Relaxed structures: Fd-3m ScNi2(100) on P42/nmc HfO2(100)

3 cells of ScNi2(100) on 4 of HfO2(100), with [001] along [010]; the film is strained by +4.2% and +0.5% in the plane and −2.3% along its normal. The learned potential PET-MAD placed the film on the substrate, for up to three pairs of terminations. DFT then relaxed up to 6 Å on each side of the interface, with the rest of the substrate held and the rest of the film rigid, and the same atoms of each slab alone.

The interface (44 Hf, 42 Ni, 88 O and 21 Sc atoms), relaxed in r2SCAN+rVV10:
195
Lattice="-7.1284 0 0 -3.5642 -10.3046 0 0 0 44.8" pbc="T T F"
O -8.911 -9.394 7.225
O -5.346 -9.394 7.225
O -5.346 -4.242 7.225
O -1.782 -4.242 7.225
O -8.912 -6.962 7.291
O -5.348 -6.962 7.291
O -5.348 -1.81 7.291
O -1.783 -1.81 7.291
Hf -7.129 -8.258 7.565
Hf -3.565 -8.258 7.565
Hf -7.129 -3.106 7.565
Hf -3.565 -3.106 7.565
Hf -8.91 -5.628 8.83
Hf -5.346 -5.628 8.83
Hf -5.346 -0.476 8.83
Hf -1.782 -0.476 8.83
O -7.127 -9.611 9.077
O -3.563 -9.611 9.077
O -7.129 -6.992 9.124
O -3.565 -6.992 9.124
O -7.127 -4.459 9.077
O -3.563 -4.459 9.077
O -7.129 -1.839 9.124
O -3.565 -1.839 9.124
O -8.912 -6.169 10.89
O -5.348 -6.169 10.89
O -5.348 -1.017 10.89
O -1.784 -1.017 10.89
O -8.91 -8.737 11.046
O -5.346 -8.737 11.046
O -5.346 -3.585 11.046
O -1.782 -3.585 11.046
Hf -7.126 -7.782 11.057
Hf -3.562 -7.782 11.057
Hf -7.126 -2.63 11.057
Hf -3.562 -2.63 11.057
O -7.128 -9.266 12.73
O -3.564 -9.266 12.73
O -7.128 -6.69 12.73
O -3.564 -6.69 12.73
Hf -5.346 -5.152 12.73
Hf -1.782 -5.152 12.73
O -7.128 -4.114 12.73
O -3.564 -4.114 12.73
O -7.129 -1.538 12.73
O -3.564 -1.538 12.73
Hf -5.346 0 12.73
Hf -1.782 0 12.73
O -8.911 -8.767 14.512
O -5.346 -8.767 14.512
Hf -7.128 -7.729 14.512
Hf -3.564 -7.729 14.512
O -8.911 -6.191 14.512
O -5.346 -6.191 14.512
O -5.346 -3.615 14.512
O -1.782 -3.615 14.512
Hf -7.128 -2.576 14.512
Hf -3.564 -2.576 14.512
O -5.346 -1.038 14.512
O -1.782 -1.038 14.512
O -7.128 -9.266 16.294
O -3.564 -9.266 16.294
O -7.128 -6.69 16.294
O -3.564 -6.69 16.294
Hf -5.346 -5.152 16.294
Hf -1.782 -5.152 16.294
O -7.128 -4.114 16.294
O -3.564 -4.114 16.294
O -7.129 -1.538 16.294
O -3.564 -1.538 16.294
Hf -5.346 0 16.294
Hf -1.782 0 16.294
O -8.911 -8.767 18.076
O -5.346 -8.767 18.076
Hf -7.128 -7.729 18.076
Hf -3.564 -7.729 18.076
O -8.911 -6.191 18.076
O -5.346 -6.191 18.076
O -5.346 -3.615 18.076
O -1.782 -3.615 18.076
Hf -7.128 -2.576 18.076
Hf -3.564 -2.576 18.076
O -5.346 -1.038 18.076
O -1.782 -1.038 18.076
O -7.128 -9.266 19.858
O -3.564 -9.266 19.858
O -7.128 -6.69 19.858
O -3.564 -6.69 19.858
Hf -5.346 -5.152 19.858
Hf -1.782 -5.152 19.858
O -7.128 -4.114 19.858
O -3.564 -4.114 19.858
O -7.129 -1.538 19.858
O -3.564 -1.538 19.858
Hf -5.346 0 19.858
Hf -1.782 0 19.858
O -5.32 -8.706 21.497
O -8.98 -8.777 21.615
Hf -3.595 -7.714 21.628
Hf -7.156 -2.57 21.647
Hf -3.54 -2.567 21.599
O -5.384 -1.081 21.593
O -1.786 -1.062 21.627
Hf -7.137 -7.793 21.656
O -8.873 -6.212 21.668
O -5.27 -6.125 21.68
O -1.8 -3.639 21.661
O -5.328 -3.62 21.888
O -7.136 -9.461 23.015
Hf -8.924 -10.295 23.323
O -3.64 -9.333 23.435
O -3.607 -1.596 23.392
O -7.162 -1.549 23.418
O -7.015 -6.728 23.452
O -3.506 -6.736 23.496
Hf -5.349 -5.214 23.531
Hf -1.866 -0.182 23.53
Hf -8.871 -5.371 23.556
O -7.244 -4.11 23.69
O -3.394 -4.177 23.861
O -5.609 -8.943 24.921
O -8.852 -8.761 25.056
Hf -3.874 -8.018 25.12
O -5.343 -1.147 25.113
Hf -3.778 -2.567 25.215
Hf -7.001 -2.544 25.244
O -1.864 -1.527 25.199
O -5.245 -6.387 25.313
O -5.402 -3.831 25.33
O -8.564 -6.072 25.428
Hf -7.16 -7.547 25.456
Sc -8.942 -10.036 26.673
O -8.107 -3.398 26.731
Sc -5.049 -5.158 26.984
Sc -1.799 -1.453 27.287
Ni -8.007 -6.122 27.612
Ni -2.647 -4.255 27.648
Ni -4.257 -9.341 27.774
Ni -6.172 -7.908 27.84
Ni -4.314 -2.354 27.831
Ni -6.349 -1.218 28.115
Sc -3.212 -7.146 28.516
Sc -7.168 -3.567 28.57
Sc -7.141 -10.215 29.004
Ni -6.193 -6.025 29.329
Ni -7.938 -7.706 29.448
Ni -4.386 -4.318 29.387
Ni -9.719 -9.576 29.544
Ni -2.628 -2.637 29.549
Ni -0.948 -0.767 29.612
Sc -8.914 -5.213 30.267
Sc -5.179 -8.507 30.353
Sc -5.338 -1.883 30.413
Ni -9.747 -7.75 31.134
Ni -4.409 -6.032 31.084
Ni -6.188 -4.362 31.115
Ni -7.967 -2.628 31.141
Ni -7.976 -9.418 31.232
Ni -2.649 -0.932 31.242
Sc -7.095 -6.879 31.97
Sc -3.49 -3.511 32.011
Sc -7.078 -0.037 32.017
Ni -6.194 -9.48 32.821
Ni -4.412 -7.762 32.823
Ni -2.63 -6.045 32.821
Ni -7.976 -4.327 32.823
Ni -6.194 -2.61 32.821
Ni -4.412 -0.893 32.823
Sc -8.865 -8.624 33.665
Sc -5.301 -5.189 33.665
Sc -1.737 -1.754 33.665
Ni -4.421 -9.475 34.487
Ni -6.184 -7.771 34.489
Ni -7.985 -6.04 34.487
Ni -2.619 -4.336 34.489
Ni -4.421 -2.605 34.487
Ni -6.184 -0.901 34.489
Sc -3.521 -6.909 35.319
Sc -7.085 -3.474 35.319
Sc -3.521 -0.04 35.319
Ni -9.765 -9.479 36.104
Ni -7.973 -7.774 36.099
Ni -6.201 -6.044 36.104
Ni -4.408 -4.339 36.099
Ni -2.637 -2.609 36.104
Ni -0.844 -0.904 36.099
Sc -5.301 -8.627 37.05
Sc -8.865 -5.192 37.05
Sc -5.301 -1.757 37.05
Ni -7.941 -9.549 37.609
Ni -2.663 -7.701 37.614
Ni -4.376 -6.114 37.609
Ni -6.227 -4.266 37.614
Ni -7.941 -2.679 37.609
Ni -2.663 -0.831 37.614

The strained slab of Fd-3m ScNi2(100) alone (42 Ni and 21 Sc atoms), relaxed in r2SCAN+rVV10:
63
Lattice="-7.1284 0 0 -3.5642 -10.3046 0 0 0 24" pbc="T T F"
Sc -9.265 -9.125 6.745
Sc -5.186 -5.112 6.825
Sc -1.708 -1.791 6.811
Ni -4.502 -9.576 7.568
Ni -6.147 -7.931 7.599
Ni -8.004 -6.029 7.609
Ni -2.672 -4.519 7.592
Ni -4.457 -2.622 7.593
Ni -6.253 -1.16 7.574
Sc -3.544 -7.034 8.449
Sc -7.133 -3.6 8.502
Sc -3.572 -0.118 8.469
Ni -8.046 -7.886 9.073
Ni -6.198 -6.168 9.149
Ni -9.789 -9.628 9.184
Ni -4.464 -4.417 9.195
Ni -2.638 -2.727 9.158
Ni -0.921 -1.016 9.189
Sc -5.336 -8.726 10.043
Sc -8.913 -5.314 10.039
Sc -5.329 -1.869 10.059
Ni -8.011 -9.576 10.864
Ni -9.79 -7.887 10.857
Ni -4.447 -6.148 10.867
Ni -6.227 -4.465 10.884
Ni -8.019 -2.721 10.886
Ni -2.669 -1.018 10.876
Sc -7.127 -7.022 11.698
Sc -3.545 -3.585 11.713
Sc -7.125 -0.15 11.707
Ni -6.229 -9.594 12.528
Ni -4.447 -7.877 12.53
Ni -2.665 -6.16 12.528
Ni -8.011 -4.442 12.53
Ni -6.229 -2.725 12.528
Ni -4.447 -1.007 12.53
Sc -8.9 -8.739 13.372
Sc -5.336 -5.304 13.372
Sc -1.772 -1.869 13.372
Ni -4.456 -9.589 14.195
Ni -6.219 -7.886 14.196
Ni -8.02 -6.154 14.195
Ni -2.654 -4.451 14.196
Ni -4.456 -2.719 14.195
Ni -6.219 -1.016 14.196
Sc -3.556 -7.024 15.026
Sc -7.12 -3.589 15.026
Sc -3.556 -0.154 15.026
Ni -9.8 -9.593 15.811
Ni -8.008 -7.888 15.806
Ni -6.236 -6.158 15.811
Ni -4.443 -4.453 15.806
Ni -2.672 -2.723 15.811
Ni -0.879 -1.018 15.806
Sc -5.336 -8.742 16.757
Sc -8.9 -5.307 16.757
Sc -5.336 -1.872 16.757
Ni -7.976 -9.664 17.316
Ni -9.826 -7.815 17.321
Ni -4.411 -6.229 17.316
Ni -6.262 -4.38 17.321
Ni -7.975 -2.794 17.316
Ni -2.698 -0.946 17.321

The interface (44 Hf, 42 Ni, 88 O and 21 Sc atoms), relaxed in r2SCAN+rVV10:
195
Lattice="-7.1284 0 0 -3.5642 -10.3046 0 0 0 44.8" pbc="T T F"
O -8.911 -9.394 7.074
O -5.346 -9.394 7.074
O -8.912 -6.962 7.14
O -5.348 -6.962 7.14
O -5.346 -4.242 7.074
O -1.782 -4.242 7.074
O -5.348 -1.81 7.14
O -1.783 -1.81 7.14
Hf -7.129 -8.258 7.414
Hf -3.565 -8.258 7.414
Hf -7.129 -3.106 7.414
Hf -3.565 -3.106 7.414
Hf -8.91 -5.628 8.679
Hf -5.346 -5.628 8.679
Hf -5.346 -0.476 8.679
Hf -1.782 -0.476 8.679
O -7.127 -9.611 8.926
O -3.563 -9.611 8.926
O -7.127 -4.459 8.926
O -3.563 -4.459 8.926
O -7.129 -6.992 8.973
O -3.565 -6.992 8.973
O -7.129 -1.839 8.973
O -3.565 -1.839 8.973
O -8.912 -6.169 10.739
O -5.348 -6.169 10.739
O -5.348 -1.017 10.739
O -1.784 -1.017 10.739
O -8.91 -8.737 10.896
O -5.346 -8.737 10.896
Hf -7.126 -7.782 10.906
Hf -3.562 -7.782 10.906
O -5.346 -3.585 10.896
O -1.782 -3.585 10.896
Hf -7.126 -2.63 10.906
Hf -3.562 -2.63 10.906
O -7.128 -9.266 12.579
O -3.564 -9.266 12.579
O -7.128 -6.69 12.579
O -3.564 -6.69 12.579
Hf -5.346 -5.152 12.579
Hf -1.782 -5.152 12.579
O -7.128 -4.114 12.579
O -3.564 -4.114 12.579
O -7.129 -1.538 12.579
O -3.564 -1.538 12.579
Hf -5.346 0 12.579
Hf -1.782 0 12.579
O -8.911 -8.767 14.361
O -5.346 -8.767 14.361
Hf -7.128 -7.729 14.361
Hf -3.564 -7.729 14.361
O -8.911 -6.191 14.361
O -5.346 -6.191 14.361
O -5.346 -3.615 14.361
O -1.782 -3.615 14.361
Hf -7.128 -2.576 14.361
Hf -3.564 -2.576 14.361
O -5.346 -1.038 14.361
O -1.782 -1.038 14.361
O -7.128 -9.266 16.143
O -3.564 -9.266 16.143
O -7.128 -6.69 16.143
O -3.564 -6.69 16.143
Hf -5.346 -5.152 16.143
Hf -1.782 -5.152 16.143
O -7.128 -4.114 16.143
O -3.564 -4.114 16.143
O -7.129 -1.538 16.143
O -3.564 -1.538 16.143
Hf -5.346 0 16.143
Hf -1.782 0 16.143
O -8.911 -8.767 17.925
O -5.346 -8.767 17.925
Hf -7.128 -7.729 17.925
Hf -3.564 -7.729 17.925
O -8.911 -6.191 17.925
O -5.346 -6.191 17.925
O -5.346 -3.615 17.925
O -1.782 -3.615 17.925
Hf -7.128 -2.576 17.925
Hf -3.564 -2.576 17.925
O -5.346 -1.038 17.925
O -1.782 -1.038 17.925
O -7.128 -9.266 19.707
O -3.564 -9.266 19.707
O -7.128 -6.69 19.707
O -3.564 -6.69 19.707
Hf -5.346 -5.152 19.707
Hf -1.782 -5.152 19.707
O -7.128 -4.114 19.707
O -3.564 -4.114 19.707
O -7.129 -1.538 19.707
O -3.564 -1.538 19.707
Hf -5.346 0 19.707
Hf -1.782 0 19.707
O -8.887 -8.736 21.436
Hf -7.131 -7.758 21.444
O -1.783 -3.602 21.432
Hf -7.139 -2.583 21.445
O -5.379 -8.776 21.475
Hf -3.58 -7.756 21.518
O -8.977 -6.199 21.527
O -5.263 -6.167 21.475
Hf -3.576 -2.562 21.492
O -5.318 -1.01 21.462
O -1.801 -1.047 21.533
O -5.362 -3.631 21.609
O -3.526 -9.322 23.113
O -7.013 -6.681 23.186
O -6.972 -1.539 23.225
Hf -5.323 -10.296 23.333
O -7.167 -9.256 23.349
Hf -8.944 -5.296 23.316
O -3.734 -1.55 23.29
O -3.687 -6.698 23.391
Hf -5.359 -5.259 23.353
O -7.26 -4.139 23.374
O -3.449 -4.086 23.391
Hf -5.363 -0.106 23.386
O -5.214 -8.845 24.915
Hf -7.24 -2.657 24.869
O -1.78 -1.36 24.857
Hf -7.157 -7.821 24.965
O -8.796 -6.47 24.952
O -5.346 -3.813 24.997
Hf -3.554 -2.625 25.03
O -9.018 -8.983 25.163
Hf -3.517 -7.69 25.25
O -5.557 -6.385 25.198
O -5.31 -1.234 25.279
O -1.791 -3.758 25.549
Ni -5.888 -9.515 26.564
Ni -2.497 -5.539 26.565
Sc -5.189 -5.09 26.66
Sc -8.581 -10.109 26.896
Ni -5.944 -2.25 26.948
Sc -1.485 -3.284 27.587
Ni -9.553 -7.479 28.001
Ni -4.051 -9.324 28.119
Ni -3.963 -2.552 28.142
Ni -7.737 -5.859 28.213
Ni -2.359 -0.661 28.269
Ni -6.069 -3.874 28.505
Sc -6.633 -8.2 28.617
Sc -3.321 -5.122 29.07
Sc -6.814 -1.319 29.071
Ni -9.328 -9.208 29.673
Ni -4.08 -7.63 29.793
Ni -5.884 -5.827 29.809
Ni -4.154 -0.747 29.767
Ni -2.319 -2.406 29.917
Ni -7.802 -4.236 29.956
Sc -5.139 -10.034 30.632
Sc -8.5 -6.804 30.617
Sc -4.995 -3.214 30.699
Ni -7.678 -9.303 31.434
Ni -5.909 -7.562 31.451
Ni -4.123 -5.898 31.5
Ni -2.379 -4.129 31.549
Ni -7.673 -2.418 31.503
Ni -5.916 -0.632 31.479
Sc -3.234 -8.427 32.318
Sc -6.798 -4.992 32.318
Sc -3.234 -1.557 32.318
Ni -5.903 -9.296 33.138
Ni -7.694 -7.555 33.132
Ni -2.339 -5.861 33.138
Ni -4.13 -4.12 33.132
Ni -5.903 -2.426 33.138
Ni -0.566 -0.685 33.132
Sc -8.551 -10.112 33.972
Sc -4.987 -6.677 33.972
Sc -1.423 -3.243 33.972
Ni -4.142 -9.284 34.833
Ni -9.471 -7.586 34.831
Ni -7.706 -5.849 34.833
Ni -5.907 -4.151 34.831
Ni -4.142 -2.414 34.833
Ni -2.343 -0.717 34.831
Sc -6.746 -8.347 35.562
Sc -3.182 -4.912 35.562
Sc -6.746 -1.477 35.562
Ni -4.144 -7.519 36.438
Ni -7.709 -4.084 36.438
Ni -4.144 -0.649 36.438
Ni -9.475 -9.324 36.472
Ni -5.911 -5.889 36.472
Ni -2.346 -2.454 36.472
Sc -5.003 -10.09 37.269
Sc -8.567 -6.655 37.269
Sc -5.003 -3.221 37.269
Ni -7.447 -8.988 37.722
Ni -3.883 -5.553 37.722
Ni -7.447 -2.118 37.722

The strained slab of Fd-3m ScNi2(100) alone (42 Ni and 21 Sc atoms), relaxed in r2SCAN+rVV10:
63
Lattice="-7.1284 0 0 -3.5642 -10.3046 0 0 0 24" pbc="T T F"
Ni -6.137 -9.028 6.583
Ni -2.57 -5.591 6.582
Ni -6.137 -2.156 6.583
Sc -8.614 -10.101 7.029
Sc -5.043 -6.671 7.029
Sc -1.484 -3.231 7.028
Ni -4.151 -9.346 7.85
Ni -9.466 -7.528 7.877
Ni -7.715 -5.911 7.851
Ni -5.901 -4.094 7.878
Ni -4.151 -2.476 7.851
Ni -2.337 -0.659 7.878
Sc -6.861 -8.369 8.751
Sc -3.296 -4.934 8.751
Sc -6.861 -1.5 8.752
Ni -9.479 -9.291 9.471
Ni -4.14 -7.6 9.473
Ni -5.914 -5.856 9.47
Ni -7.705 -4.165 9.473
Ni -2.35 -2.421 9.471
Ni -4.14 -0.73 9.473
Sc -5.07 -10.125 10.36
Sc -8.634 -6.69 10.359
Sc -5.07 -3.256 10.359
Ni -7.708 -9.312 11.17
Ni -5.911 -7.565 11.184
Ni -4.144 -5.878 11.17
Ni -2.347 -4.13 11.184
Ni -7.708 -2.443 11.171
Ni -5.911 -0.695 11.184
Sc -3.247 -8.446 12.006
Sc -6.812 -5.011 12.006
Sc -3.247 -1.576 12.006
Ni -5.916 -9.315 12.826
Ni -7.707 -7.574 12.821
Ni -2.352 -5.88 12.826
Ni -4.143 -4.14 12.821
Ni -5.916 -2.445 12.826
Ni -0.579 -0.705 12.821
Sc -8.564 -10.132 13.66
Sc -5 -6.697 13.66
Sc -1.436 -3.262 13.66
Ni -4.155 -9.303 14.521
Ni -9.484 -7.605 14.519
Ni -7.719 -5.868 14.521
Ni -5.92 -4.171 14.519
Ni -4.155 -2.433 14.521
Ni -2.356 -0.736 14.519
Sc -6.759 -8.366 15.25
Sc -3.195 -4.931 15.25
Sc -6.759 -1.497 15.25
Ni -4.158 -7.538 16.126
Ni -7.722 -4.103 16.126
Ni -4.158 -0.668 16.126
Ni -9.488 -9.344 16.16
Ni -5.924 -5.909 16.16
Ni -2.36 -2.474 16.16
Sc -5.016 -10.11 16.957
Sc -8.581 -6.675 16.957
Sc -5.016 -3.24 16.957
Ni -7.46 -9.007 17.41
Ni -3.896 -5.572 17.41
Ni -7.46 -2.137 17.41

The interface (44 Hf, 42 Ni, 88 O and 21 Sc atoms), relaxed in r2SCAN+rVV10:
195
Lattice="-7.1284 0 0 -3.5642 -10.3046 0 0 0 44.8" pbc="T T F"
O -8.911 -9.394 7.172
O -5.346 -9.394 7.172
O -8.912 -6.962 7.238
O -5.348 -6.962 7.238
O -5.346 -4.242 7.172
O -1.782 -4.242 7.172
O -5.348 -1.81 7.238
O -1.783 -1.81 7.238
Hf -7.129 -8.258 7.513
Hf -3.565 -8.258 7.513
Hf -7.129 -3.106 7.513
Hf -3.565 -3.106 7.513
Hf -8.91 -5.628 8.777
Hf -5.346 -5.628 8.777
Hf -5.346 -0.476 8.777
Hf -1.782 -0.476 8.777
O -7.127 -9.611 9.024
O -3.563 -9.611 9.024
O -7.127 -4.459 9.024
O -3.563 -4.459 9.024
O -7.129 -6.992 9.071
O -3.565 -6.992 9.071
O -7.129 -1.839 9.071
O -3.565 -1.839 9.071
O -8.912 -6.169 10.838
O -5.348 -6.169 10.838
O -5.348 -1.017 10.838
O -1.784 -1.017 10.838
O -8.91 -8.737 10.994
O -5.346 -8.737 10.994
Hf -7.126 -7.782 11.004
Hf -3.562 -7.782 11.004
O -5.346 -3.585 10.994
O -1.782 -3.585 10.994
Hf -7.126 -2.63 11.004
Hf -3.562 -2.63 11.004
O -7.128 -9.266 12.677
O -3.564 -9.266 12.677
O -7.128 -6.69 12.677
O -3.564 -6.69 12.677
Hf -5.346 -5.152 12.677
Hf -1.782 -5.152 12.677
O -7.128 -4.114 12.677
O -3.564 -4.114 12.677
O -7.129 -1.538 12.677
O -3.564 -1.538 12.677
Hf -5.346 0 12.677
Hf -1.782 0 12.677
O -8.911 -8.767 14.459
O -5.346 -8.767 14.459
Hf -7.128 -7.729 14.459
Hf -3.564 -7.729 14.459
O -8.911 -6.191 14.459
O -5.346 -6.191 14.459
O -5.346 -3.615 14.459
O -1.782 -3.615 14.459
Hf -7.128 -2.576 14.459
Hf -3.564 -2.576 14.459
O -5.346 -1.038 14.459
O -1.782 -1.038 14.459
O -7.128 -9.266 16.241
O -3.564 -9.266 16.241
O -7.128 -6.69 16.241
O -3.564 -6.69 16.241
Hf -5.346 -5.152 16.241
Hf -1.782 -5.152 16.241
O -7.128 -4.114 16.241
O -3.564 -4.114 16.241
O -7.129 -1.538 16.241
O -3.564 -1.538 16.241
Hf -5.346 0 16.241
Hf -1.782 0 16.241
O -8.911 -8.767 18.023
O -5.346 -8.767 18.023
Hf -7.128 -7.729 18.023
Hf -3.564 -7.729 18.023
O -8.911 -6.191 18.023
O -5.346 -6.191 18.023
O -5.346 -3.615 18.023
O -1.782 -3.615 18.023
Hf -7.128 -2.576 18.023
Hf -3.564 -2.576 18.023
O -5.346 -1.038 18.023
O -1.782 -1.038 18.023
O -7.128 -9.266 19.805
O -3.564 -9.266 19.805
O -7.128 -6.69 19.805
O -3.564 -6.69 19.805
Hf -5.346 -5.152 19.805
Hf -1.782 -5.152 19.805
O -7.128 -4.114 19.805
O -3.564 -4.114 19.805
O -7.129 -1.538 19.805
O -3.564 -1.538 19.805
Hf -5.346 0 19.805
Hf -1.782 0 19.805
O -5.344 -8.741 21.495
Hf -7.131 -7.754 21.548
O -1.782 -3.576 21.532
Hf -7.127 -2.611 21.531
Hf -3.568 -7.719 21.57
O -8.923 -6.172 21.581
O -5.273 -6.18 21.618
O -5.366 -3.621 21.583
Hf -3.593 -2.586 21.581
O -5.294 -1.007 21.572
O -1.865 -1.038 21.635
O -8.915 -8.773 21.695
O -7.138 -6.705 23.304
O -7.044 -1.515 23.288
O -3.707 -9.298 23.421
O -3.44 -6.687 23.422
O -7.168 -4.147 23.394
O -3.532 -4.131 23.361
O -7.009 -9.291 23.454
Hf -8.898 -5.308 23.507
Hf -5.332 -5.237 23.477
O -3.751 -1.564 23.452
Hf -1.791 -0.164 23.45
Hf -5.38 -0.098 23.517
O -8.925 -8.896 24.98
Hf -7.099 -7.873 25.038
Hf -7.162 -2.718 24.972
Hf -3.643 -7.889 25.062
O -5.355 -6.508 25.102
O -5.334 -3.813 25.118
Hf -3.572 -2.711 25.119
O -1.78 -1.391 25.055
O -8.565 -6.345 25.311
O -1.907 -3.903 25.296
O -5.56 -1.286 25.367
O -5.314 -8.98 25.601
Ni -2.628 -0.657 26.847
Ni -4.583 -5.998 26.964
Sc -8.712 -5.167 27.01
Ni -6.108 -4.104 26.987
Ni -8.065 -9.257 27.119
Ni -2.676 -7.55 27.306
Ni -0.918 -2.539 27.322
Sc -5.56 -1.365 27.439
Sc -5.291 -8.511 27.72
Ni -2.954 -2.346 28.469
Ni -4.408 -4.238 28.63
Ni -9.851 -9.314 28.728
Ni -7.915 -7.598 28.693
Ni -6.277 -5.809 28.657
Ni -0.994 -0.722 28.709
Sc -7.196 -10.211 29.354
Sc -3.485 -6.556 29.378
Sc -7.129 -3.385 29.372
Ni -2.639 -4.027 30.226
Ni -4.54 -2.466 30.241
Ni -4.495 -9.3 30.31
Ni -6.191 -7.53 30.301
Ni -8.034 -5.872 30.29
Ni -6.289 -0.723 30.287
Sc -8.925 -8.421 31.099
Sc -5.348 -5 31.106
Sc -1.799 -1.581 31.078
Ni -6.275 -9.277 31.923
Ni -4.444 -7.575 31.933
Ni -2.699 -5.805 31.921
Ni -8.029 -4.133 31.932
Ni -6.264 -2.413 31.939
Ni -4.473 -0.717 31.912
Sc -3.584 -10.14 32.746
Sc -7.148 -6.705 32.746
Sc -3.584 -3.27 32.746
Ni -8.038 -9.272 33.59
Ni -2.689 -7.572 33.588
Ni -4.473 -5.837 33.59
Ni -6.253 -4.137 33.588
Ni -0.909 -2.402 33.59
Ni -2.689 -0.702 33.588
Sc -5.365 -8.422 34.39
Sc -1.801 -4.987 34.39
Sc -5.365 -1.552 34.39
Ni -9.806 -9.288 35.291
Ni -8.057 -7.559 35.295
Ni -6.241 -5.853 35.291
Ni -4.493 -4.124 35.295
Ni -2.677 -2.418 35.291
Ni -0.929 -0.689 35.295
Sc -7.144 -10.143 35.981
Sc -3.58 -6.708 35.981
Sc -7.144 -3.273 35.981
Ni -4.484 -9.204 36.868
Ni -6.241 -7.634 36.866
Ni -8.048 -5.769 36.868
Ni -2.677 -4.199 36.866
Ni -4.484 -2.334 36.868
Ni -6.241 -0.765 36.866
Sc -8.931 -8.431 37.637
Sc -5.367 -4.996 37.637
Sc -1.802 -1.562 37.637

The strained slab of Fd-3m ScNi2(100) alone (42 Ni and 21 Sc atoms), relaxed in r2SCAN+rVV10:
63
Lattice="-7.1284 0 0 -3.5642 -10.3046 0 0 0 24" pbc="T T F"
Ni -8.151 -9.33 6.742
Ni -2.839 -7.489 6.741
Ni -4.586 -5.895 6.743
Ni -6.405 -4.053 6.742
Ni -1.023 -2.46 6.742
Ni -2.839 -0.618 6.742
Sc -5.492 -8.412 7.279
Sc -1.933 -4.974 7.28
Sc -5.5 -1.535 7.279
Ni -9.958 -9.253 8.251
Ni -8.163 -7.565 8.251
Ni -6.393 -5.819 8.251
Ni -4.599 -4.129 8.251
Ni -2.829 -2.383 8.251
Ni -1.034 -0.695 8.251
Sc -7.278 -10.127 9.024
Sc -3.714 -6.692 9.024
Sc -7.278 -3.257 9.024
Ni -4.603 -9.276 9.865
Ni -6.388 -7.542 9.864
Ni -8.168 -5.841 9.864
Ni -2.824 -4.107 9.864
Ni -4.604 -2.406 9.864
Ni -6.388 -0.672 9.865
Sc -9.06 -8.41 10.723
Sc -5.496 -4.975 10.723
Sc -1.931 -1.54 10.723
Ni -6.383 -9.262 11.537
Ni -4.608 -7.556 11.538
Ni -2.819 -5.827 11.537
Ni -8.173 -4.121 11.537
Ni -6.383 -2.392 11.537
Ni -4.608 -0.686 11.538
Sc -3.715 -10.127 12.36
Sc -7.279 -6.692 12.36
Sc -3.715 -3.257 12.36
Ni -8.169 -9.258 13.203
Ni -2.82 -7.559 13.201
Ni -4.605 -5.824 13.203
Ni -6.384 -4.124 13.201
Ni -1.04 -2.389 13.203
Ni -2.82 -0.689 13.201
Sc -5.496 -8.409 14.004
Sc -1.932 -4.974 14.004
Sc -5.496 -1.539 14.004
Ni -9.937 -9.275 14.904
Ni -8.189 -7.545 14.908
Ni -6.372 -5.84 14.904
Ni -4.624 -4.111 14.908
Ni -2.808 -2.405 14.904
Ni -1.06 -0.676 14.908
Sc -7.275 -10.13 15.595
Sc -3.711 -6.695 15.595
Sc -7.275 -3.26 15.595
Ni -4.615 -9.19 16.482
Ni -6.372 -7.621 16.48
Ni -8.179 -5.756 16.482
Ni -2.808 -4.186 16.48
Ni -4.615 -2.321 16.482
Ni -6.372 -0.751 16.48
Sc -9.062 -8.418 17.251
Sc -5.498 -4.983 17.251
Sc -1.934 -1.548 17.251
